Relaxed crystal structures

Cu2ZnSiS4 (Pc), relaxed in r2SCAN+rVV10:
{"group": "Pc", "cell": {"a": 6.093, "b": 6.342, "c": 9.538, "beta": 129.68}, "sites": [["Cu", "2a", 0, 0.1545, 0], ["Cu", "2a", 0.2451, 0.3289, 0.7506], ["Zn", "2a", 0.7466, 0.3254, 0.2466], ["Si", "2a", 0.5033, 0.1732, 0.4988], ["S", "2a", 0.1562, 0.1748, 0.5033], ["S", "2a", 0.3757, 0.3303, 0.2578], ["S", "2a", 0.6212, 0.1431, 0.9943], ["S", "2a", 0.8635, 0.3265, 0.7403]]}

Cu2CdSiS4 (Pc), relaxed in r2SCAN+rVV10:
{"group": "Pc", "cell": {"a": 6.24, "b": 6.535, "c": 9.722, "beta": 130.21}, "sites": [["Cu", "2a", 0, 0.1518, 0], ["Cu", "2a", 0.2449, 0.3216, 0.7531], ["Cd", "2a", 0.7352, 0.3276, 0.2449], ["Si", "2a", 0.4999, 0.1715, 0.4988], ["S", "2a", 0.1766, 0.1634, 0.5171], ["S", "2a", 0.3465, 0.3385, 0.2594], ["S", "2a", 0.6163, 0.1289, 0.9819], ["S", "2a", 0.868, 0.3084, 0.7399]]}

Cu2ZnGeS4 (Pc), relaxed in r2SCAN+rVV10:
{"group": "Pc", "cell": {"a": 6.147, "b": 6.419, "c": 9.643, "beta": 129.61}, "sites": [["Cu", "2a", 0, 0.1587, 0], ["Cu", "2a", 0.2455, 0.3312, 0.7492], ["Zn", "2a", 0.7482, 0.3275, 0.2471], ["Ge", "2a", 0.5027, 0.1709, 0.4991], ["S", "2a", 0.1417, 0.1713, 0.5035], ["S", "2a", 0.3719, 0.3338, 0.2504], ["S", "2a", 0.6243, 0.1563, 0.994], ["S", "2a", 0.876, 0.3301, 0.7482]]}

Cu2CdGeS4 (Pc), relaxed in r2SCAN+rVV10:
{"group": "Pc", "cell": {"a": 6.288, "b": 6.611, "c": 9.827, "beta": 129.98}, "sites": [["Cu", "2a", 0, 0.1567, 0], ["Cu", "2a", 0.2448, 0.3236, 0.7515], ["Cd", "2a", 0.7378, 0.3301, 0.2456], ["Ge", "2a", 0.4982, 0.1691, 0.4984], ["S", "2a", 0.1613, 0.1603, 0.517], ["S", "2a", 0.3416, 0.3423, 0.2511], ["S", "2a", 0.6187, 0.1423, 0.9814], ["S", "2a", 0.8796, 0.3108, 0.7474]]}

Cu2ZnSnS4 (Pc), relaxed in r2SCAN+rVV10:
{"group": "Pc", "cell": {"a": 6.28, "b": 6.568, "c": 9.86, "beta": 129.6}, "sites": [["Cu", "2a", 0, 0.165, 0], ["Cu", "2a", 0.2488, 0.335, 0.7484], ["Zn", "2a", 0.7538, 0.3321, 0.2496], ["Sn", "2a", 0.5038, 0.1675, 0.4997], ["S", "2a", 0.1196, 0.1659, 0.5035], ["S", "2a", 0.3697, 0.3397, 0.2375], ["S", "2a", 0.6331, 0.1794, 0.9955], ["S", "2a", 0.9, 0.3369, 0.7621]]}

Li2ZnSiS4 (Pc), relaxed in r2SCAN+rVV10:
{"group": "Pc", "cell": {"a": 6.155, "b": 6.427, "c": 9.877, "beta": 128.26}, "sites": [["Li", "2a", 0, 0.1571, 0], ["Li", "2a", 0.2502, 0.3247, 0.7567], ["Zn", "2a", 0.7405, 0.3194, 0.2489], ["Si", "2a", 0.4943, 0.1786, 0.5017], ["S", "2a", 0.1449, 0.1899, 0.4985], ["S", "2a", 0.3853, 0.3201, 0.2724], ["S", "2a", 0.6124, 0.135, 0.0071], ["S", "2a", 0.832, 0.3333, 0.7279]]}
